Relaxed point defects in ThMg2Te4 (Pnma)

Each is one defect in a periodic cell, named by the atoms that it adds and removes. Nearby atoms may have rearranged, and its site needn't be the most stable one. Unless it was free, the lattice is the bulk crystal's, which may come from another functional.

One Te vacancy (Mg24Te47Th12, charge +2), loosely relaxed in r2SCAN+rVV10:
83
Lattice="0 -12.7873 0 -12.9951 0 0 0 0 -14.8684" pbc="T T T"
Te -11.441 -9.493 -14.306
Te -11.436 -1.159 -14.319
Te -11.374 -5.335 -14.215
Te -7.767 -5.325 -13.805
Te -7.818 -9.74 -13.68
Te -7.808 -0.918 -13.669
Mg -1.231 -9.588 -13.422
Mg -1.14 -5.331 -13.37
Mg -1.216 -1.08 -13.421
Mg -5.663 -11.724 -13.204
Mg -5.701 -7.426 -13.101
Mg -5.705 -3.227 -13.091
Th -10.146 -11.725 -12.593
Th -9.773 -7.453 -12.439
Th -9.794 -3.198 -12.432
Te -3.877 -9.666 -12.178
Te -3.804 -5.324 -12.222
Te -3.862 -1.004 -12.182
Te -0.405 -11.726 -11.708
Te -0.543 -7.497 -11.666
Te -0.51 -3.171 -11.664
Te -6.982 -7.494 -10.636
Te -7.008 -3.16 -10.637
Te -10.223 -9.673 -10.136
Te -10.3 -5.337 -10.086
Te -10.226 -0.973 -10.132
Th -3.31 -7.443 -9.867
Th -3.286 -3.208 -9.868
Th -3.081 -11.723 -9.828
Mg -12.162 -11.721 -9.168
Mg -12.185 -7.453 -9.211
Mg -12.179 -3.209 -9.199
Mg -7.637 -5.328 -8.941
Mg -7.727 -9.45 -8.751
Mg -7.73 -1.203 -8.751
Te -1.219 -9.555 -8.468
Te -1.259 -5.329 -8.496
Te -1.212 -1.099 -8.464
Te -4.916 -9.702 -8.191
Te -4.915 -0.962 -8.196
Te -4.878 -5.316 -8.058
Te -8.07 -11.722 -6.885
Te -8.082 -7.425 -6.778
Te -8.085 -3.228 -6.777
Te -11.688 -11.72 -6.374
Te -11.688 -7.46 -6.394
Te -11.691 -3.196 -6.389
Mg -5.323 -11.721 -5.935
Mg -5.328 -7.474 -5.933
Mg -5.327 -3.172 -5.936
Mg -0.754 -9.584 -5.657
Mg -0.783 -5.329 -5.699
Mg -0.754 -1.071 -5.653
Th -9.673 -9.585 -4.971
Th -9.67 -1.074 -4.97
Th -9.703 -5.327 -4.944
Te -2.666 -11.721 -4.81
Te -2.681 -7.462 -4.82
Te -2.679 -3.191 -4.82
Te -6.016 -9.593 -4.233
Te -5.996 -5.323 -4.223
Te -6.016 -1.058 -4.232
Te -12.478 -9.57 -3.211
Te -12.499 -5.33 -3.237
Te -12.476 -1.079 -3.209
Te -9.172 -11.718 -2.61
Te -9.176 -7.461 -2.595
Te -9.174 -3.187 -2.593
Th -3.198 -9.582 -2.466
Th -3.258 -5.327 -2.451
Th -3.197 -1.08 -2.463
Mg -7.275 -5.325 -1.754
Mg -7.274 -9.603 -1.709
Mg -7.271 -1.048 -1.704
Mg -11.865 -11.716 -1.536
Mg -11.871 -7.42 -1.515
Mg -11.869 -3.239 -1.519
Te -5.217 -11.721 -1.087
Te -5.262 -7.491 -1.024
Te -5.261 -3.158 -1.018
Te -1.66 -7.437 -0.653
Te -1.623 -11.724 -0.643
Te -1.651 -3.225 -0.649

One Te vacancy (Mg24Te47Th12, charge +1, atomic moments summing to 0.4 μB), relaxed in r2SCAN+rVV10:
83
Lattice="0 -12.7873 0 -12.9951 0 0 0 0 -14.8684" pbc="T T T"
Te -11.445 -9.499 -14.319
Te -11.437 -1.151 -14.326
Te -11.377 -5.336 -14.236
Te -7.771 -5.326 -13.807
Te -7.811 -9.737 -13.68
Te -7.811 -0.921 -13.667
Mg -1.233 -9.59 -13.423
Mg -1.135 -5.33 -13.367
Mg -1.218 -1.079 -13.424
Mg -5.667 -11.727 -13.182
Mg -5.694 -7.419 -13.094
Mg -5.701 -3.236 -13.084
Th -10.128 -11.72 -12.585
Th -9.785 -7.462 -12.434
Th -9.807 -3.195 -12.426
Te -3.886 -9.659 -12.206
Te -3.803 -5.324 -12.235
Te -3.87 -1.013 -12.209
Te -0.392 -11.727 -11.722
Te -0.522 -7.501 -11.678
Te -0.485 -3.165 -11.675
Te -6.996 -7.493 -10.639
Te -7.025 -3.163 -10.639
Te -10.227 -9.677 -10.119
Te -10.305 -5.336 -10.072
Te -10.229 -0.97 -10.116
Th -3.292 -7.468 -9.881
Th -3.269 -3.18 -9.881
Th -3.085 -11.724 -9.848
Mg -12.185 -11.72 -9.164
Mg -12.192 -7.451 -9.207
Mg -12.184 -3.207 -9.193
Mg -7.628 -5.329 -8.941
Mg -7.721 -9.458 -8.757
Mg -7.723 -1.195 -8.756
Te -1.253 -5.33 -8.487
Te -1.213 -9.555 -8.446
Te -1.207 -1.096 -8.445
Te -4.924 -9.704 -8.176
Te -4.922 -0.959 -8.179
Te -4.872 -5.318 -8.051
Te -8.07 -11.722 -6.887
Te -8.083 -7.427 -6.779
Te -8.09 -3.226 -6.778
Te -11.684 -11.721 -6.37
Te -11.68 -7.464 -6.389
Te -11.683 -3.195 -6.381
Mg -5.325 -3.174 -5.951
Mg -5.323 -11.72 -5.945
Mg -5.324 -7.469 -5.947
Mg -0.749 -9.586 -5.657
Mg -0.778 -5.331 -5.702
Mg -0.749 -1.07 -5.654
Th -9.669 -9.593 -4.972
Th -9.668 -1.067 -4.971
Th -9.698 -5.332 -4.944
Te -2.668 -11.722 -4.806
Te -2.681 -7.462 -4.814
Te -2.68 -3.192 -4.814
Te -6.022 -9.589 -4.235
Te -6.003 -5.32 -4.222
Te -6.021 -1.06 -4.232
Te -12.474 -9.572 -3.212
Te -12.5 -5.327 -3.236
Te -12.474 -1.077 -3.21
Te -9.17 -11.718 -2.607
Te -9.175 -7.465 -2.592
Te -9.174 -3.184 -2.594
Th -3.208 -9.587 -2.467
Th -3.267 -5.33 -2.452
Th -3.207 -1.072 -2.464
Mg -7.273 -9.604 -1.703
Mg -7.279 -5.326 -1.749
Mg -7.271 -1.048 -1.696
Mg -11.862 -11.717 -1.528
Mg -11.872 -7.42 -1.51
Mg -11.87 -3.234 -1.513
Te -5.221 -11.721 -1.079
Te -5.263 -7.493 -1.024
Te -5.262 -3.158 -1.018
Te -1.625 -11.721 -0.652
Te -1.665 -7.438 -0.66
Te -1.659 -3.225 -0.658

One Mg vacancy (Mg23Te48Th12, charge -2), loosely relaxed in r2SCAN+rVV10:
83
Lattice="0 -12.7873 0 -12.9951 0 0 0 0 -14.8684" pbc="T T T"
Te -11.402 -9.567 -14.238
Te -11.376 -5.326 -14.213
Te -11.405 -1.092 -14.239
Te -7.799 -9.607 -13.827
Te -7.758 -5.331 -13.836
Te -7.793 -1.055 -13.829
Mg -1.186 -5.332 -13.405
Mg -1.133 -9.698 -13.273
Mg -1.132 -0.966 -13.272
Mg -5.754 -11.725 -13.065
Mg -5.719 -7.483 -13.127
Mg -5.716 -3.181 -13.126
Th -9.762 -7.471 -12.417
Th -9.76 -3.18 -12.416
Th -9.967 -11.727 -12.31
Te -3.846 -5.333 -12.256
Te -3.82 -9.644 -12.209
Te -3.819 -1.019 -12.212
Te -0.584 -7.45 -11.689
Te -0.584 -3.217 -11.689
Te -0.345 -11.726 -11.517
Te -7.155 -11.724 -10.673
Te -6.946 -7.453 -10.63
Te -6.948 -3.205 -10.633
Te -10.337 -9.512 -10.097
Te -10.319 -5.33 -10.085
Te -10.34 -1.146 -10.099
Th -3.356 -7.461 -9.858
Th -3.354 -3.19 -9.858
Th -3.066 -11.727 -9.832
Mg -12.245 -7.505 -9.242
Mg -12.244 -3.154 -9.245
Mg -7.694 -9.594 -8.955
Mg -7.7 -1.065 -8.955
Mg -7.669 -5.329 -8.919
Te -1.29 -9.468 -8.478
Te -1.298 -5.327 -8.498
Te -1.28 -1.19 -8.477
Te -4.907 -9.654 -8.095
Te -4.913 -1.004 -8.096
Te -4.913 -5.327 -8.025
Te -8.099 -11.724 -6.764
Te -8.103 -7.492 -6.788
Te -8.099 -3.164 -6.791
Te -11.704 -11.724 -6.466
Te -11.718 -7.426 -6.403
Te -11.72 -3.23 -6.407
Mg -5.322 -11.722 -5.955
Mg -5.327 -7.497 -5.952
Mg -5.325 -3.158 -5.954
Mg -0.736 -9.631 -5.711
Mg -0.777 -5.329 -5.691
Mg -0.738 -1.029 -5.71
Th -9.782 -9.628 -5.035
Th -9.674 -5.325 -5.006
Th -9.781 -1.036 -5.034
Te -2.65 -11.722 -4.811
Te -2.661 -7.459 -4.806
Te -2.66 -3.195 -4.808
Te -5.923 -9.603 -4.2
Te -5.974 -5.326 -4.244
Te -5.923 -1.053 -4.201
Te -12.529 -9.577 -3.19
Te -12.477 -5.326 -3.207
Te -12.527 -1.075 -3.191
Te -9.179 -7.468 -2.656
Te -9.18 -3.183 -2.654
Te -9.18 -11.72 -2.647
Th -3.183 -5.326 -2.451
Th -3.147 -9.594 -2.44
Th -3.147 -1.072 -2.441
Mg -7.265 -9.598 -1.762
Mg -7.262 -5.326 -1.779
Mg -7.265 -1.056 -1.763
Mg -11.824 -11.721 -1.484
Mg -11.839 -7.444 -1.469
Mg -11.84 -3.209 -1.469
Te -5.205 -7.464 -1.062
Te -5.208 -3.191 -1.058
Te -5.181 -11.723 -1.024
Te -1.584 -11.725 -0.605
Te -1.627 -7.447 -0.636
Te -1.627 -3.213 -0.633

One Th vacancy (Mg24Te48Th11, charge -4), relaxed in r2SCAN+rVV10:
83
Lattice="0 -12.7873 0 -12.9951 0 0 0 0 -14.8684" pbc="T T T"
Te -11.392 -9.535 -14.297
Te -11.396 -1.112 -14.295
Te -11.372 -5.325 -14.173
Te -7.709 -9.518 -13.882
Te -7.712 -1.136 -13.885
Te -7.766 -5.325 -13.833
Mg -1.091 -9.579 -13.34
Mg -1.141 -5.326 -13.343
Mg -1.092 -1.073 -13.338
Mg -5.765 -7.504 -13.162
Mg -5.768 -3.148 -13.162
Mg -5.953 -11.721 -13.128
Th -9.759 -7.593 -12.46
Th -9.764 -3.057 -12.456
Te -3.831 -9.571 -12.268
Te -3.85 -5.328 -12.269
Te -3.831 -1.088 -12.268
Te -0.707 -11.719 -11.603
Te -0.589 -7.447 -11.607
Te -0.586 -3.208 -11.607
Te -6.936 -7.45 -10.612
Te -6.937 -3.204 -10.611
Te -6.661 -11.722 -10.496
Te -10.302 -5.326 -10.122
Te -10.306 -9.548 -10.041
Te -10.308 -1.1 -10.041
Th -3.431 -11.72 -9.865
Th -3.367 -7.46 -9.884
Th -3.365 -3.19 -9.883
Mg -12.06 -11.715 -9.398
Mg -12.134 -7.499 -9.226
Mg -12.133 -3.149 -9.224
Mg -7.68 -9.609 -8.982
Mg -7.681 -1.045 -8.981
Mg -7.691 -5.327 -8.935
Te -1.326 -9.582 -8.495
Te -1.31 -5.327 -8.476
Te -1.324 -1.071 -8.494
Te -4.922 -9.536 -7.975
Te -4.922 -5.325 -8.03
Te -4.922 -1.117 -7.976
Te -8.133 -11.719 -6.766
Te -8.137 -7.458 -6.768
Te -8.138 -3.194 -6.769
Te -11.742 -11.718 -6.473
Te -11.754 -7.433 -6.383
Te -11.753 -3.217 -6.382
Mg -5.358 -11.718 -5.949
Mg -5.343 -7.451 -5.939
Mg -5.343 -3.197 -5.94
Mg -0.787 -9.618 -5.711
Mg -0.776 -5.325 -5.665
Mg -0.788 -1.032 -5.711
Th -9.755 -9.589 -5.006
Th -9.722 -5.327 -4.999
Th -9.754 -1.065 -5.006
Te -2.692 -11.716 -4.805
Te -2.664 -7.463 -4.811
Te -2.665 -3.184 -4.811
Te -5.956 -9.586 -4.205
Te -5.97 -5.323 -4.225
Te -5.956 -1.062 -4.206
Te -12.509 -9.613 -3.223
Te -12.481 -5.321 -3.158
Te -12.51 -1.028 -3.224
Te -9.172 -11.718 -2.657
Te -9.187 -7.456 -2.653
Te -9.186 -3.191 -2.654
Th -3.145 -5.327 -2.456
Th -3.159 -9.583 -2.421
Th -3.158 -1.069 -2.423
Mg -7.254 -9.573 -1.751
Mg -7.269 -5.325 -1.754
Mg -7.252 -1.076 -1.752
Mg -11.837 -7.502 -1.403
Mg -11.836 -3.141 -1.406
Mg -11.766 -11.716 -1.35
Te -5.182 -11.718 -1.05
Te -5.18 -7.42 -1.105
Te -5.179 -3.228 -1.105
Te -1.593 -11.72 -0.645
Te -1.625 -7.439 -0.625
Te -1.623 -3.213 -0.627

One Th vacancy (Mg24Te48Th11, charge -3, atomic moments summing to 0.6 μB), relaxed in r2SCAN+rVV10:
83
Lattice="0 -12.7873 0 -12.9951 0 0 0 0 -14.8684" pbc="T T T"
Te -11.379 -9.556 -14.292
Te -11.39 -1.121 -14.303
Te -11.374 -5.335 -14.176
Te -7.714 -9.515 -13.88
Te -7.725 -1.118 -13.876
Te -7.773 -5.319 -13.829
Mg -1.095 -9.579 -13.357
Mg -1.151 -5.326 -13.351
Mg -1.099 -1.073 -13.355
Mg -5.77 -7.495 -13.158
Mg -5.778 -3.14 -13.162
Mg -5.955 -11.717 -13.133
Th -9.765 -7.589 -12.465
Th -9.77 -3.059 -12.459
Te -3.836 -9.565 -12.257
Te -3.854 -5.32 -12.262
Te -3.834 -1.08 -12.259
Te -0.691 -11.721 -11.617
Te -0.569 -7.452 -11.62
Te -0.559 -3.206 -11.624
Te -6.927 -7.451 -10.602
Te -6.921 -3.197 -10.6
Te -6.679 -11.715 -10.498
Te -10.291 -5.316 -10.127
Te -10.312 -1.086 -10.053
Te -10.317 -9.534 -10.041
Th -3.427 -11.719 -9.869
Th -3.363 -7.455 -9.88
Th -3.36 -3.194 -9.882
Mg -12.058 -11.711 -9.395
Mg -12.133 -7.483 -9.221
Mg -12.127 -3.148 -9.222
Mg -7.695 -9.605 -8.969
Mg -7.692 -1.045 -8.969
Mg -7.684 -5.325 -8.925
Te -1.34 -9.578 -8.498
Te -1.308 -5.322 -8.482
Te -1.336 -1.067 -8.498
Te -4.906 -9.55 -7.981
Te -4.908 -5.331 -8.023
Te -4.901 -1.118 -7.979
Te -8.135 -11.717 -6.776
Te -8.141 -7.46 -6.778
Te -8.14 -3.188 -6.778
Te -11.74 -11.719 -6.473
Te -11.749 -7.435 -6.381
Te -11.747 -3.218 -6.38
Mg -5.364 -11.723 -5.942
Mg -5.349 -7.457 -5.937
Mg -5.348 -3.2 -5.936
Mg -0.786 -9.618 -5.709
Mg -0.776 -5.326 -5.663
Mg -0.787 -1.034 -5.709
Th -9.753 -9.59 -5.003
Th -9.716 -5.326 -4.997
Th -9.752 -1.063 -5.002
Te -2.696 -11.721 -4.809
Te -2.668 -7.468 -4.814
Te -2.669 -3.189 -4.813
Te -5.967 -9.589 -4.209
Te -5.984 -5.328 -4.231
Te -5.968 -1.067 -4.207
Te -12.515 -9.615 -3.219
Te -12.487 -5.329 -3.153
Te -12.516 -1.03 -3.221
Te -9.169 -11.72 -2.657
Te -9.183 -7.46 -2.653
Te -9.185 -3.195 -2.654
Th -3.148 -5.328 -2.454
Th -3.159 -9.585 -2.422
Th -3.157 -1.071 -2.423
Mg -7.264 -5.327 -1.75
Mg -7.25 -9.576 -1.749
Mg -7.251 -1.079 -1.745
Mg -11.763 -11.72 -1.358
Mg -11.83 -7.511 -1.401
Mg -11.835 -3.149 -1.414
Te -5.174 -7.427 -1.094
Te -5.177 -3.23 -1.096
Te -5.179 -11.722 -1.047
Te -1.591 -11.717 -0.642
Te -1.622 -7.439 -0.621
Te -1.623 -3.212 -0.624

One interstitial Te atom (Mg24Te49Th12, charge -2), loosely relaxed in r2SCAN+rVV10:
85
Lattice="0 -12.7873 0 -12.9951 0 0 0 0 -14.8684" pbc="T T T"
Te -11.463 -9.582 -14.282
Te -11.469 -5.344 -14.282
Te -11.494 -1.065 -14.303
Te -3.763 -1.043 -14.162
Te -7.854 -1.072 -13.861
Te -7.844 -9.579 -13.844
Te -7.846 -5.35 -13.844
Mg -1.242 -9.622 -13.437
Mg -1.245 -5.313 -13.43
Mg -5.618 -11.781 -13.207
Mg -5.61 -3.112 -13.201
Mg -1.16 -1.08 -13.248
Mg -5.698 -7.449 -13.079
Th -9.892 -11.724 -12.487
Th -9.841 -7.462 -12.491
Th -9.903 -3.202 -12.488
Te -3.817 -9.676 -12.162
Te -3.82 -5.242 -12.152
Te -0.508 -7.469 -11.705
Te -0.501 -11.707 -11.635
Te -0.486 -3.229 -11.631
Te -3.979 -1.088 -11.189
Te -7.106 -11.723 -10.796
Te -7.121 -3.205 -10.802
Te -7.044 -7.464 -10.683
Te -10.318 -9.592 -10.102
Te -10.317 -5.341 -10.1
Te -10.286 -1.067 -10.078
Th -3.255 -7.463 -9.926
Th -3.101 -11.666 -9.512
Th -3.085 -3.265 -9.484
Mg -12.119 -11.73 -9.182
Mg -12.124 -7.468 -9.222
Mg -12.111 -3.194 -9.177
Mg -7.636 -9.634 -9.009
Mg -7.636 -5.29 -9.011
Mg -7.511 -1.071 -9.025
Te -1.149 -9.478 -8.41
Te -1.138 -5.462 -8.405
Te -1.099 -1.063 -8.331
Te -4.882 -9.544 -8.081
Te -4.883 -5.382 -8.078
Te -4.846 -1.067 -7.795
Te -8.104 -7.459 -6.965
Te -8.079 -11.742 -6.909
Te -8.081 -3.179 -6.907
Te -11.654 -11.702 -6.375
Te -11.63 -7.46 -6.4
Te -11.658 -3.217 -6.373
Mg -5.346 -7.461 -6.074
Mg -5.377 -11.729 -5.893
Mg -5.376 -3.194 -5.895
Mg -0.754 -9.561 -5.618
Mg -0.753 -5.359 -5.616
Mg -0.764 -1.058 -5.571
Th -9.563 -9.58 -5.067
Th -9.568 -5.339 -5.066
Th -9.62 -1.067 -5.035
Te -2.694 -11.703 -4.821
Te -2.704 -7.461 -4.85
Te -2.691 -3.213 -4.822
Te -6.126 -9.513 -4.355
Te -6.12 -5.405 -4.353
Te -6.102 -1.068 -4.187
Te -12.301 -9.557 -3.311
Te -12.306 -5.365 -3.306
Te -12.398 -1.066 -3.222
Te -9.176 -11.712 -2.67
Te -9.177 -3.203 -2.667
Te -9.214 -7.456 -2.638
Th -3.36 -9.57 -2.493
Th -3.35 -5.345 -2.49
Th -3.337 -1.063 -2.431
Mg -7.363 -9.49 -1.808
Mg -7.361 -5.422 -1.808
Mg -7.375 -1.062 -1.741
Mg -11.832 -11.676 -1.562
Mg -11.836 -3.247 -1.56
Mg -11.912 -7.464 -1.518
Te -5.416 -11.501 -1.214
Te -5.413 -3.416 -1.207
Te -5.313 -7.455 -1.022
Te -1.609 -11.536 -0.873
Te -1.61 -3.373 -0.857
Te -1.684 -7.46 -0.712

One interstitial Te atom (Mg24Te49Th12, charge -1, atomic moments summing to 0.6 μB), loosely relaxed in r2SCAN+rVV10:
85
Lattice="0 -12.7873 0 -12.9951 0 0 0 0 -14.8684" pbc="T T T"
Te -11.465 -9.586 -14.266
Te -11.475 -5.345 -14.268
Te -11.447 -1.061 -14.321
Te -7.846 -9.573 -13.873
Te -7.849 -5.351 -13.868
Te -7.841 -1.072 -13.875
Te -3.793 -0.978 -13.932
Mg -1.25 -9.619 -13.429
Mg -1.253 -5.317 -13.412
Mg -1.094 -1.084 -13.358
Mg -5.729 -11.668 -13.238
Mg -5.715 -3.19 -13.212
Mg -5.714 -7.438 -13.094
Th -9.882 -11.722 -12.491
Th -9.845 -7.459 -12.482
Th -9.908 -3.204 -12.49
Te -3.834 -9.673 -12.167
Te -3.833 -5.226 -12.147
Te -0.529 -7.475 -11.699
Te -0.551 -11.738 -11.643
Te -0.521 -3.201 -11.63
Te -4.181 -1.134 -11.121
Te -7.149 -11.709 -10.791
Te -7.191 -3.225 -10.795
Te -7.044 -7.465 -10.686
Te -10.329 -9.592 -10.113
Te -10.337 -5.351 -10.105
Te -10.32 -1.062 -10.089
Th -3.269 -7.464 -9.931
Th -3.066 -11.637 -9.55
Th -3.01 -3.309 -9.48
Mg -12.124 -11.717 -9.19
Mg -12.116 -7.482 -9.223
Mg -12.102 -3.199 -9.179
Mg -7.655 -9.623 -8.997
Mg -7.661 -5.307 -8.997
Mg -7.587 -1.072 -9.028
Te -1.144 -9.478 -8.408
Te -1.116 -5.495 -8.397
Te -1.1 -1.053 -8.337
Te -4.879 -9.557 -8.096
Te -4.881 -5.371 -8.093
Te -4.849 -1.07 -7.899
Te -8.068 -11.739 -6.907
Te -8.086 -7.459 -6.949
Te -8.075 -3.187 -6.904
Te -11.647 -11.7 -6.379
Te -11.622 -7.466 -6.394
Te -11.656 -3.218 -6.375
Mg -5.326 -7.457 -6.071
Mg -5.358 -11.708 -5.918
Mg -5.36 -3.219 -5.918
Mg -0.737 -9.579 -5.614
Mg -0.738 -5.347 -5.606
Mg -0.743 -1.059 -5.57
Th -9.567 -9.58 -5.06
Th -9.575 -5.343 -5.059
Th -9.618 -1.068 -5.039
Te -2.685 -11.72 -4.814
Te -2.683 -7.459 -4.85
Te -2.683 -3.197 -4.813
Te -6.086 -9.514 -4.35
Te -6.08 -5.401 -4.34
Te -6.059 -1.071 -4.235
Te -12.319 -9.559 -3.285
Te -12.328 -5.365 -3.278
Te -12.383 -1.066 -3.221
Te -9.157 -11.713 -2.677
Te -9.165 -3.205 -2.674
Te -9.199 -7.454 -2.641
Th -3.314 -9.568 -2.498
Th -3.306 -5.343 -2.487
Th -3.327 -1.061 -2.395
Mg -7.344 -9.501 -1.827
Mg -7.34 -5.404 -1.819
Mg -7.355 -1.071 -1.773
Mg -11.817 -11.678 -1.561
Mg -11.829 -3.244 -1.557
Mg -11.888 -7.466 -1.505
Te -5.385 -11.543 -1.24
Te -5.375 -3.371 -1.2
Te -5.291 -7.456 -1.034
Te -1.6 -11.579 -0.842
Te -1.606 -3.321 -0.808
Te -1.665 -7.46 -0.702

One interstitial Mg atom (Mg25Te48Th12, charge +2), relaxed in r2SCAN+rVV10:
85
Lattice="0 -12.7873 0 -12.9951 0 0 0 0 -14.8684" pbc="T T T"
Te -11.337 -9.631 -14.221
Te -11.337 -5.281 -14.219
Te -11.429 -1.065 -14.028
Te -7.705 -1.066 -13.873
Te -7.693 -9.568 -13.849
Te -7.692 -5.353 -13.848
Mg -1.403 -1.064 -13.603
Mg -1.162 -9.477 -13.531
Mg -1.166 -5.437 -13.535
Mg -5.665 -11.698 -13.145
Mg -5.666 -7.463 -13.11
Mg -5.666 -3.225 -13.145
Th -9.597 -11.692 -12.462
Th -9.783 -7.459 -12.469
Th -9.596 -3.221 -12.462
Te -3.797 -9.583 -12.267
Te -3.801 -5.342 -12.269
Te -3.862 -1.068 -12.236
Te -0.709 -11.541 -11.658
Te -0.5 -7.456 -11.676
Te -0.711 -3.382 -11.655
Mg -12.559 -1.068 -11.187
Te -7.005 -7.46 -10.651
Te -6.894 -11.726 -10.61
Te -6.894 -3.193 -10.61
Te -10.28 -9.59 -10.102
Te -10.277 -5.33 -10.102
Te -10.144 -1.068 -10.058
Th -3.429 -11.698 -9.851
Th -3.34 -7.458 -9.904
Th -3.43 -3.218 -9.851
Mg -12.245 -7.46 -9.201
Mg -12.275 -11.4 -9.14
Mg -12.275 -3.526 -9.138
Mg -7.657 -9.576 -8.904
Mg -7.655 -5.343 -8.904
Mg -7.48 -1.065 -8.824
Te -1.218 -1.064 -8.613
Te -1.347 -9.555 -8.446
Te -1.35 -5.363 -8.442
Te -4.909 -9.559 -8.049
Te -4.91 -5.359 -8.049
Te -4.781 -1.065 -7.962
Te -8.079 -11.718 -6.81
Te -8.096 -7.459 -6.796
Te -8.079 -3.197 -6.809
Te -11.691 -11.725 -6.401
Te -11.689 -7.457 -6.415
Te -11.691 -3.188 -6.401
Mg -5.315 -7.457 -5.951
Mg -5.311 -11.689 -5.927
Mg -5.312 -3.224 -5.926
Mg -0.726 -9.566 -5.665
Mg -0.725 -5.346 -5.66
Mg -0.702 -1.063 -5.722
Th -9.66 -9.589 -4.99
Th -9.656 -5.328 -4.989
Th -9.652 -1.062 -5.003
Te -2.622 -11.715 -4.849
Te -2.648 -7.454 -4.822
Te -2.623 -3.196 -4.846
Te -5.936 -1.062 -4.26
Te -5.956 -9.575 -4.239
Te -5.958 -5.337 -4.239
Te -12.419 -9.568 -3.218
Te -12.414 -5.334 -3.215
Te -12.43 -1.061 -3.206
Te -9.127 -11.724 -2.626
Te -9.112 -7.454 -2.626
Te -9.126 -3.178 -2.626
Th -3.179 -9.596 -2.486
Th -3.183 -5.322 -2.484
Th -3.154 -1.062 -2.501
Mg -7.221 -9.59 -1.785
Mg -7.222 -5.317 -1.784
Mg -7.209 -1.058 -1.813
Mg -11.785 -11.701 -1.526
Mg -11.743 -7.454 -1.497
Mg -11.783 -3.204 -1.521
Te -5.175 -11.724 -1.072
Te -5.166 -7.456 -1.057
Te -5.176 -3.186 -1.072
Te -1.549 -11.709 -0.68
Te -1.536 -7.459 -0.714
Te -1.551 -3.208 -0.679

One interstitial Mg atom (Mg25Te48Th12, charge +1, atomic moments summing to 0.5 μB), loosely relaxed in r2SCAN+rVV10:
85
Lattice="0 -12.7873 0 -12.9951 0 0 0 0 -14.8684" pbc="T T T"
Te -11.329 -9.624 -14.209
Te -11.331 -5.289 -14.21
Te -11.43 -1.066 -14.018
Te -7.678 -9.571 -13.871
Te -7.676 -5.351 -13.873
Te -7.695 -1.065 -13.903
Mg -1.4 -1.063 -13.6
Mg -1.148 -9.481 -13.522
Mg -1.151 -5.437 -13.523
Mg -5.693 -11.703 -13.163
Mg -5.695 -3.22 -13.165
Mg -5.686 -7.464 -13.135
Th -9.697 -7.456 -12.452
Th -9.544 -11.701 -12.443
Th -9.543 -3.221 -12.444
Te -3.814 -9.587 -12.282
Te -3.818 -5.339 -12.283
Te -3.876 -1.07 -12.248
Te -0.721 -11.551 -11.653
Te -0.56 -7.46 -11.654
Te -0.723 -3.374 -11.649
Mg -12.545 -1.07 -11.203
Te -6.86 -11.727 -10.59
Te -6.943 -7.46 -10.625
Te -6.861 -3.194 -10.59
Te -10.282 -9.587 -10.107
Te -10.281 -5.333 -10.103
Te -10.164 -1.063 -10.034
Th -3.442 -11.698 -9.856
Th -3.37 -7.46 -9.909
Th -3.444 -3.218 -9.856
Mg -12.262 -11.399 -9.158
Mg -12.223 -7.459 -9.227
Mg -12.261 -3.524 -9.156
Mg -7.673 -9.578 -8.907
Mg -7.672 -5.342 -8.906
Mg -7.502 -1.066 -8.825
Te -1.23 -1.064 -8.61
Te -1.355 -9.555 -8.442
Te -1.359 -5.36 -8.438
Te -4.927 -9.563 -8.034
Te -4.928 -5.352 -8.034
Te -4.803 -1.064 -7.956
Te -8.081 -11.721 -6.801
Te -8.105 -7.46 -6.791
Te -8.084 -3.194 -6.8
Te -11.71 -11.723 -6.404
Te -11.709 -7.457 -6.425
Te -11.708 -3.189 -6.403
Mg -5.319 -7.456 -5.953
Mg -5.308 -11.689 -5.929
Mg -5.31 -3.222 -5.928
Mg -0.735 -9.565 -5.663
Mg -0.734 -5.348 -5.659
Mg -0.712 -1.063 -5.721
Th -9.675 -9.586 -4.991
Th -9.673 -5.334 -4.991
Th -9.671 -1.058 -5.005
Te -2.623 -11.715 -4.841
Te -2.652 -7.454 -4.822
Te -2.624 -3.195 -4.836
Te -5.931 -1.061 -4.261
Te -5.954 -9.576 -4.24
Te -5.955 -5.336 -4.24
Te -12.423 -9.57 -3.214
Te -12.42 -5.333 -3.212
Te -12.435 -1.059 -3.198
Te -9.13 -11.724 -2.631
Te -9.112 -7.454 -2.627
Te -9.132 -3.179 -2.633
Th -3.167 -9.589 -2.496
Th -3.169 -5.333 -2.494
Th -3.142 -1.056 -2.51
Mg -7.211 -9.594 -1.784
Mg -7.211 -5.312 -1.785
Mg -7.199 -1.059 -1.815
Mg -11.782 -11.696 -1.493
Mg -11.737 -7.453 -1.466
Mg -11.782 -3.207 -1.49
Te -5.148 -11.725 -1.09
Te -5.143 -7.458 -1.076
Te -5.144 -3.187 -1.094
Te -1.558 -11.705 -0.686
Te -1.542 -7.458 -0.709
Te -1.563 -3.209 -0.685
